Relaxed structures: amorphous Sb5Te64S31

A learned potential made each cell by melting and quenching, and DFT then relaxed it at 0 K.

A cell of the glass, with its volume free (S31Sb4Te63), relaxed in r2SCAN+rVV10:
98
Lattice="14.643 0 0 0 14.643 0 0 0 14.643" pbc="T T T"
Te 13.319 7.493 0.349
Te 5.138 7.722 0.282
S 12.316 3.758 0.588
Te 0.612 12.764 0.647
Te 8.261 13.786 0.607
Te 1.821 3.028 0.685
Te 7.053 3.344 1.205
Te 9.903 10.407 1.196
Te 5.847 10.506 1.207
Te 12.435 11.688 1.248
Te 14.135 1.6 1.33
Te 10.759 7.696 1.442
Te 1.797 8.803 1.566
Te 3.066 11.4 1.704
S 4.455 13.898 1.837
S 0.681 14.439 2.45
Te 10.235 1.337 2.562
Te 8.689 5.137 2.694
S 2.967 2.917 2.799
Te 5.366 6.804 2.93
Te 12.396 4.669 2.987
S 0.049 5.335 3.142
S 6.285 2.09 3.156
Te 13.737 9.542 3.337
Te 7.902 0.275 3.772
Te 2.737 7.437 3.754
Te 1.242 3.552 4.441
Te 11.054 10.004 4.411
S 11.407 12.373 4.507
S 6.722 11.017 4.688
S 9.818 6.579 4.94
Te 11.624 1.229 4.951
Te 7.325 4.136 5.126
Te 2.92 13.782 5.154
S 4.82 10.562 5.268
Te 0.198 13.165 5.313
S 5.817 14.225 5.49
Te 4.728 5.169 5.557
S 7.987 9.737 5.616
Te 14.247 8.153 5.869
Te 12.038 5.255 6.086
S 8.215 6.22 6.121
Te 9.912 13.354 6.318
Te 2.706 1.513 6.595
Te 10.376 3.03 6.704
S 14.12 3.993 6.805
Te 1.738 10.01 6.769
Te 5.609 1.472 6.886
Te 11.901 9.377 7.064
Te 5.326 7.457 7.444
Te 4.349 11.788 7.388
S 0.346 11.869 7.392
S 8.303 0.902 7.645
Te 9.085 10.936 7.578
Te 2.699 6.871 8.004
Te 12.888 14.436 8.049
Te 3.024 4.081 8.943
S 14.272 6.863 8.899
S 5.446 4.017 8.991
S 10.079 6.544 9.199
Te 14.309 3.997 9.256
Te 5.422 9.907 9.265
Te 0.237 1.041 9.528
S 8.096 1.439 9.6
Te 8.954 4.437 9.671
S 3.697 13.448 9.825
S 10.62 11.803 9.997
Sb 5.621 1.496 10.192
Te 12.664 10.225 10.166
Te 11.068 14.163 10.163
Te 2.657 9.386 10.275
Sb 9.3 8.522 10.443
S 5.54 13.53 10.743
Te 14.586 8.065 10.929
Te 11.135 2.928 11.055
Te 2.758 2.294 11.45
S 7.177 7.796 11.494
Te 2.061 12.486 11.479
Sb 6.54 4.889 11.808
Te 13.169 0.859 12.194
S 6.651 2.414 12.315
Te 0.421 3.84 12.411
S 3.464 8.649 12.39
S 10.49 8.195 12.53
S 7.613 11.149 12.477
Te 8.581 13.563 12.472
Te 2.113 6.304 12.569
Te 12.9 11.465 12.925
Te 9.549 1.724 13.144
S 0.482 10.703 13.2
Te 5.391 11.43 13.173
Te 2.386 0.105 13.3
Te 12.424 5.386 13.421
S 8.279 5.146 13.622
Sb 8.393 7.656 13.744
S 11.511 0.516 13.994
Te 4.279 5.068 13.957
Te 5.503 14.348 14.481

A cell of the glass, with its volume free (S31Sb6Te65), relaxed in r2SCAN+rVV10:
102
Lattice="14.9363 0 0 0 14.9363 0 0 0 14.9363" pbc="T T T"
Te 8.018 2.087 0.098
S 6.118 5.287 0.055
Te 7.334 12.479 0.229
S 0.565 3.224 0.294
S 3.969 2.41 0.454
S 12.53 6.763 0.515
Te 5.478 0.405 0.685
Te 3.313 7.69 1.098
Te 0.973 1.157 1.349
Te 9.215 14.199 1.34
Sb 10.751 8.189 1.459
S 8.972 6.454 1.629
Te 12.16 0.402 1.936
Te 3.782 12.233 1.855
Te 0.219 12.043 2.139
S 6.099 11.722 2.211
Te 14.598 8.908 2.325
S 8.246 2.905 2.392
Te 13.713 6.154 2.626
Te 10.613 12.009 2.64
Te 10.105 4.76 3.034
S 13.036 2.258 3.115
Te 5.959 8.175 3.329
Te 6.043 0.398 3.55
S 0.097 1.831 3.577
Te 5.632 3.393 3.783
Te 3.51 14.279 3.921
S 11.771 6.506 4
Te 4.334 6.03 4.101
Te 13.408 12.19 4.413
Te 1.405 8.997 4.473
Te 8.611 11.213 4.66
Te 3.213 3.017 5.138
Te 4.713 9.895 5.108
Te 9.912 2.021 5.227
Te 0.526 5.863 5.327
Te 9.591 13.842 5.351
Te 1.007 11.824 5.582
Te 9.008 8.236 5.704
Te 14.428 3.246 6.179
S 9.113 5.81 6.378
Te 13.317 9.134 6.39
S 0.779 14.441 6.484
Te 7.085 1.398 6.774
Te 6.68 10.703 6.96
Te 4.655 12.636 7.014
Te 13.296 0.392 7.124
Sb 3.575 6.413 7.18
S 3.827 3.929 7.296
Te 11.95 12.698 7.259
S 8.369 14.349 7.434
Te 10.803 9.246 7.595
Te 12.347 4.541 7.655
Te 14.449 6.938 7.737
Te 10.805 2.12 7.847
S 5.894 6.995 7.8
S 1.885 14.232 8.185
S 5.276 0.742 8.339
Te 8.51 5.464 8.632
Te 1.634 2.091 8.856
Te 13.323 10.882 9.144
S 0.654 4.329 9.461
S 9.132 11.871 9.6
Te 1.715 10.236 9.668
S 3.22 6.372 9.782
Te 4.659 12.764 9.804
Te 5.66 2.435 10.041
Te 10.836 5.91 10.143
Te 14.693 0.414 10.2
Sb 5.39 7.461 10.196
S 4.135 10.414 10.168
Te 8.651 8.263 10.369
Sb 10.373 13.826 10.365
Te 13.47 7.708 10.816
S 13.206 2.08 11.013
Te 3.39 1.347 11.35
Te 9.569 2.925 11.313
S 6.231 5.402 11.394
Te 12.821 12.63 11.356
Te 8.031 10.736 11.565
Te 7.911 0.738 11.789
Sb 0.105 3.822 11.768
Te 1.013 8.842 11.998
S 13.466 5.711 12.232
Te 2.412 6.314 12.518
S 4.214 12.862 12.712
S 9.57 13.983 12.663
S 4.818 14.761 12.935
Te 10.94 10.455 13.005
Te 0.946 0.207 13.121
Sb 7.552 6.358 13.277
Te 1.682 12.552 13.42
Te 4.757 3.805 13.61
Te 9.916 4.074 13.841
S 9.899 8.45 14.07
Te 6.703 9.141 14.123
S 13.114 10.031 14.25
Te 3.978 9.805 14.389
S 12.504 1.138 14.473
Te 12.921 3.441 14.67
S 1.411 6.878 14.703
Te 13.691 12.323 14.678

A cell of the glass, with its volume free (S31Sb4Te63), relaxed in r2SCAN+rVV10:
98
Lattice="14.7455 0 0 0 14.7455 0 0 0 14.7455" pbc="T T T"
Sb 7.302 14.197 0.064
Te 10.734 0.359 0.47
Te 5.723 7.443 0.506
Te 9.609 4.026 0.899
Te 3.588 5.492 1.076
S 7.26 11.307 1.084
Te 0.382 5.503 1.206
S 11.978 9.435 1.227
Sb 12.239 11.894 1.236
Te 1.132 11.209 1.702
Te 12.391 6.066 1.83
Te 14.577 0.229 1.871
S 9.163 8.309 2.12
S 10.096 12.655 2.133
Te 2.523 1.954 2.394
S 11.163 1.786 2.582
Te 5.091 3.008 2.688
Te 3.07 9.553 2.803
S 7.674 7.435 3.136
Te 8.099 4.767 3.311
Te 12.716 8.743 3.462
Te 6.972 10.974 3.497
Te 4.219 13.649 3.581
Te 1.203 13.221 3.686
Te 12.548 0.215 3.792
Te 3.779 6.01 3.812
Te 8.32 1.768 4.142
S 6.704 13.263 4.054
Te 12.524 4.616 4.191
Te 1.594 7.681 4.222
Te 10.074 11.131 4.257
S 12.587 11.095 4.343
S 5.948 1.635 4.611
Te 1.437 3.352 4.744
Te 3.564 11.449 5.057
Te 9.977 5.581 5.454
Te 14.068 1.723 6.132
S 3.164 2.835 6.174
Te 9.339 13.367 6.302
Te 14.256 6.053 6.396
S 9.469 9.432 6.38
S 7.611 6.265 6.575
S 0.711 10.016 6.665
Te 9.548 2.705 6.79
S 2.165 14.487 6.798
Te 7.156 9.791 6.867
Te 6.482 4.274 7.18
S 3.9 9.005 7.348
Te 14.151 11.945 7.262
Te 4.437 13.551 7.373
Te 3.822 5.269 7.629
S 8.139 0.731 7.671
Te 11.802 6.571 7.914
S 0.988 13.58 8.212
S 1.101 6.638 8.371
Te 11.518 9.466 8.385
Te 10.91 12.863 8.485
Te 7.057 12.018 8.634
Te 12.708 0.642 8.738
Te -0.001 2.883 8.715
Sb 1.791 9.067 8.728
Te 4.908 7.523 8.964
S 4.771 0.754 9.064
Te 10.941 2.69 9.441
S 1.856 1.69 9.632
Te 9.313 7.221 9.593
S 6.66 4.62 9.708
Te 3.327 12.067 9.939
Te 8.341 1.017 10.087
S 8.574 4.875 10.221
S 5.545 11 10.268
Te 13.667 9.223 10.39
S 5.978 14.74 10.435
Te 14.187 12.06 10.546
Te 13.872 6.102 10.625
Te 3.139 3.474 10.81
Sb 10.779 7.832 12.052
Te 1.496 6.758 12.169
S 12.126 5.799 12.339
Te 13.97 0.503 12.356
S 5.012 4.954 12.38
Te 2.87 10.549 12.458
Te 5.009 7.325 12.563
Te 10.5 13.359 12.626
S 8.161 12.871 12.866
S 7.285 1.426 13.191
Te 0.371 11.6 13.15
Te 1.815 14.685 13.243
Te 11.174 2.508 13.431
Te 2.506 2.629 13.445
S 9.025 6.8 13.404
S 11.562 11.427 13.566
Te 14.055 2.957 13.721
Te 7.322 3.656 14.091
S 5.012 13.486 14.117
Te 0.387 7.836 14.386
Te 8.348 8.85 14.548
Te 5.043 11.068 14.517

A cell of the glass, with its volume free (S31Sb6Te65), relaxed in r2SCAN+rVV10:
102
Lattice="14.9004 0 0 0 14.9004 0 0 0 14.9004" pbc="T T T"
Te 14.17 14.859 0.207
Te 7.929 0.606 0.251
Te 10.533 12.625 0.253
Te 8.339 6.371 0.481
Te 13.888 12.114 0.572
S 1.248 2.922 0.707
Te 5.794 2.841 0.904
Te 10.405 9.948 1.158
Te 6.025 8.06 1.31
Te 12.966 6.323 1.473
Te 9.868 2.375 1.614
Te 2.713 9.485 1.592
S 8.792 13.667 1.602
Te 1.33 5.565 2.346
Te 7.87 4.084 2.797
S 2.906 12.819 2.794
Te 13.848 11.748 3.33
S 1.576 14.351 3.267
S 2.795 1.072 3.419
Te 13.864 2.599 3.397
Te 11.567 4.124 3.378
S 6.381 11.344 3.479
S 11.432 14.661 3.456
Te 1.319 7.994 3.596
Te 8.052 9.637 3.61
Te 12.208 8.261 3.665
Te 3.353 4.095 3.781
S 6.09 14.858 3.788
S 10.053 7.193 3.932
S 6.358 6.127 3.993
S 2.322 11.353 4.071
Te 11.255 12.397 4.225
Sb 8.322 0.795 4.79
S 13.474 6.667 5.036
Te 13.114 0.592 5.09
S 4.899 5.339 5.146
Te 4.404 0.979 5.306
S 4.456 8.916 5.315
Sb 6.47 12.609 5.627
S 8.831 13.406 5.743
Te 1.22 4.67 6.037
Te 6.704 8.533 6.002
S 11.769 9.889 6.336
Te 3.209 11.568 6.331
Te 10.813 2.742 6.382
Te 8.673 4.575 6.648
Te 9.912 7.059 6.562
S 7.195 1.658 6.771
Te 14.314 12.033 7.014
Te 1.592 13.857 7.003
Sb 2.985 7.505 7.123
S 7.232 10.616 7.148
S 0.854 8.783 7.31
Sb 13.58 7.447 7.391
Te 2.269 2.653 7.653
S 14.449 5.222 7.914
Te 14.743 1.376 8.103
Te 12.46 13.709 8.082
Te 10.718 10.544 8.326
S 10.799 1.73 8.612
S 4.185 9.193 8.646
Sb 8.514 0.457 8.874
Te 5.646 13.896 8.894
Te 9.734 8.001 9.571
Te 11.677 4.502 9.729
Te 6.428 5.876 9.825
S 7.602 2.513 9.881
Te 1.86 13.029 9.94
Te 2.095 6.183 9.963
S 12.405 10.331 10.03
Te 3.541 0.312 10.322
Te 0.552 9.874 10.328
Te 6.295 11.716 10.503
Te 4.318 4.347 10.677
Te 12.112 7.031 10.717
Te 3.173 8.706 10.745
Te 14.728 3.154 10.835
Te 12.578 12.966 10.979
Te 9.749 12.417 11.128
S 9.009 14.615 11.441
S 12.477 0.487 11.504
Te 6.341 7.899 11.728
Te 6.098 1.915 11.779
Te 9.91 3.553 11.81
S 1.44 1.704 12.044
Te 14.88 5.392 12.584
S 0.477 10.69 12.616
Te 8.822 7.724 12.888
Te 1.886 12.716 12.874
Te 6.113 12.944 12.978
Te 7.341 3.889 13.526
Sb 2.602 3.293 13.652
Te 11.805 0.588 13.839
Te 11.009 5.078 13.828
Te 4.197 11.162 13.829
S 11.435 9.055 14.015
S 4.259 1.492 14.06
Te 2.338 7.843 14.342
Te 13.537 3.901 14.554
Te 13.71 8.431 14.624
S 6.462 9.736 14.647
Te 4.436 6.035 14.756

A cell of the glass, with its volume free (S31Sb4Te63), relaxed in r2SCAN+rVV10:
98
Lattice="14.7631 0 0 0 14.7631 0 0 0 14.7631" pbc="T T T"
Te 7.591 13.719 0.152
Te 11.398 2.125 0.37
Te 7.274 6.375 0.737
Te 8.377 2.379 0.855
S 9.599 10.271 0.883
Te 1.415 1.369 1.03
S 12.988 6.301 0.982
S 2.401 7.433 1.003
Te 13.471 8.76 1.037
Te 0.25 11.67 0.962
Te 5.451 2.391 1.127
Te 3.209 5.181 1.329
S 11.089 11.415 1.665
Te 14.176 3.177 1.846
Te 10.133 13.709 2.024
S 9.88 7.007 2.118
S 11.417 5.775 2.189
Sb 4.135 8.632 2.332
S 4.375 13.386 2.318
S 8.296 9.7 2.359
Te 6.493 11.541 2.445
S 2.783 10.617 2.545
Te 5.349 0.561 3.328
Te 8.724 4.047 3.268
Te 1.047 4.678 3.581
Te 14.419 8.554 3.644
Te 12.765 0.93 3.834
Te 3.018 2.425 3.834
Te 0.604 13.497 4.017
Te 8.367 13.237 4.145
S 3.484 7.263 4.324
Te 7.274 6.566 4.602
S 7.428 2.633 4.733
Te 10.771 10.018 4.671
S 13.186 10.39 4.662
Te 2.154 11.391 5.051
Te 12.549 6.389 5.216
S 12.01 13.781 5.296
Te 1.604 0.725 5.69
S 13.14 2.46 5.67
Te 6.01 4.299 5.938
S 10.162 14.281 5.934
Sb 10.745 2.834 5.979
Te 3.936 8.785 6.117
S 6.256 12.4 6.075
Te 6.814 8.67 6.234
Te 4.205 13.711 6.193
S 10.769 5.29 6.499
Te 2.73 4.751 6.953
S 10.162 10.223 6.974
Te 14.056 7.574 7.235
Te 4.994 1.47 7.574
S 1.092 11.847 7.555
S 0.228 13.654 7.586
Te 7.569 0.771 8.043
Te 0.427 5.335 8.331
Te 9.72 8.005 8.289
Te 7.4 11.896 8.265
Te 4.8 6.043 8.387
S 10.707 2.282 8.458
S 0.345 2.078 8.803
Sb 8.076 3.655 8.87
Te 11.73 12.21 8.893
Te 4.542 10.084 9.039
S 12.149 3.555 9.26
Te 1.476 0.107 9.55
S 9.539 5.747 9.785
S 12.427 14.342 9.766
S 5.752 4.405 9.882
Te 13.703 10.715 10.02
Te 5.399 12.646 10.014
S 13.575 2.511 10.222
Te 2.292 9.235 10.307
Te 8.883 9.688 10.335
Te 8.775 13.681 10.983
S 8.479 2.943 11.204
Te 13.758 6.604 11.283
Te 6.377 8.428 11.396
Te 2.652 1.967 11.648
Te 11.135 0.155 11.74
Te 2.851 5.082 11.681
Te 5.181 0.978 11.89
Sb 8.313 5.313 11.879
S 12.968 10.363 12.312
Te 3.551 7.855 12.421
Te 11.909 8.165 12.55
Te 8.723 11.77 12.914
Te 11.872 3.781 13.013
Te 0.497 5.084 13.155
Te 1.448 11.062 13.281
Te 0.189 0.421 13.489
S 8.174 0.747 13.491
S 10.272 5.49 13.47
Te 4.142 11.511 13.67
Te 5.196 5.177 13.937
Te 7.042 8.788 14.072
Te 4.54 14.254 14.325
Te 13.13 13.394 14.556

A cell of the glass, with its volume free (S31Sb6Te65), relaxed in r2SCAN+rVV10:
102
Lattice="15.0087 0 0 0 15.0087 0 0 0 15.0087" pbc="T T T"
S 2.627 13.467 0.28
S 8.126 6.166 0.446
Te 5.838 6.564 0.382
S 1.236 10.068 0.623
Te 4.488 1.355 0.943
Te 1.825 6.493 0.856
S 7.518 9.811 0.977
Te 6.614 3.163 1.142
Te 4.116 11.717 1.112
Te 13.052 3.74 1.237
S 14.663 8.966 1.175
S 6.142 12.998 1.612
Te 0.642 13.623 1.646
Te 10.299 13.152 1.795
Te 9.825 0.872 2.048
Te 12.609 1.158 1.98
S 9.246 9.703 2.067
Te 13.059 10.459 2.224
S 11.418 7.015 2.348
Te 5.752 8.814 2.322
Te 1.266 4.776 2.963
Sb 9.07 7.401 2.965
Te 1.331 0.56 3.391
S 9.765 3.736 3.417
S 4.234 2.649 3.635
Sb 11.906 4.949 3.618
Te 3.992 5.312 3.787
S 10.818 12.548 4.055
S 14.342 9.528 4.297
Te 6.433 2.233 4.536
S 1.9 11.827 4.602
Sb 7.387 13.77 4.579
S 7.444 11.303 4.673
Sb 4.425 11.525 4.769
Te 13.2 13.284 4.775
Te 3.368 7.993 4.886
S 4.947 13.88 5.118
S 13.292 2.48 5.227
S 9.415 8.547 5.256
Te 6.608 5.271 5.38
Te 14.5 6.473 5.553
Te 1.241 13.821 5.644
Te 9.38 3.152 5.877
Te 11.419 1.179 6.041
Te 13.326 10.76 6.094
Te 10.337 6.599 6.421
Te 5.808 7.849 6.372
Sb 9.127 11.473 6.533
S 5.765 1.551 6.761
S 8.494 13.873 6.81
Te 14.435 4 6.852
S 4.126 10.864 7.174
S 3.098 3.52 7.25
Te 12.757 7.778 7.401
Sb 5.447 3.672 8.026
S 4.305 7.08 8.148
S 7.629 10.603 8.384
Te 5.755 12.115 8.395
S 8.361 2.682 8.455
S 11.318 4.783 8.62
Te 8.048 7.022 8.617
Te 0.544 8.918 8.705
Te 12.809 14.92 8.847
Te 3.324 14.985 8.779
Te 11.347 11.791 8.91
Te 2.138 4.895 8.994
Te 9.324 4.45 9.726
Te 1.009 11.424 9.749
Te 11.085 9.239 9.774
Te 5.309 1.591 10.194
Te 12.789 2.237 10.215
Te 5.695 7.02 10.191
S 13.503 6.201 10.432
Te 0.805 3.012 10.552
Te 9.24 0.252 10.789
Te 13.521 12.759 10.811
Te 4.61 10.436 10.911
Te 0.615 7.328 11.09
Te 2.303 14.114 11.171
S 10.498 2.114 11.487
Te 9.018 9.394 11.71
Te 6.779 3.711 12.012
Te 4.618 12.87 12.198
Te 3.172 1.983 12.396
Te 12.843 5.11 12.521
Te 13.614 9.377 12.832
Te 10.22 13.496 12.83
Te 4.032 4.637 12.93
Te 10.24 5.733 13.101
Te 3.474 8.869 13.059
Te 1.052 10.694 13.104
Te 14.501 1.699 13.238
S 5.911 7.851 13.365
Te 7.944 12.065 13.402
Te 13.699 14.048 13.474
S 4.945 0.757 13.639
Te 1.236 5.16 13.55
Te 10.55 8.466 13.783
Te 8.118 2.312 14.026
S 1.59 1.601 14.395
Te 12.203 11.252 14.43
S 6.917 13.826 14.959
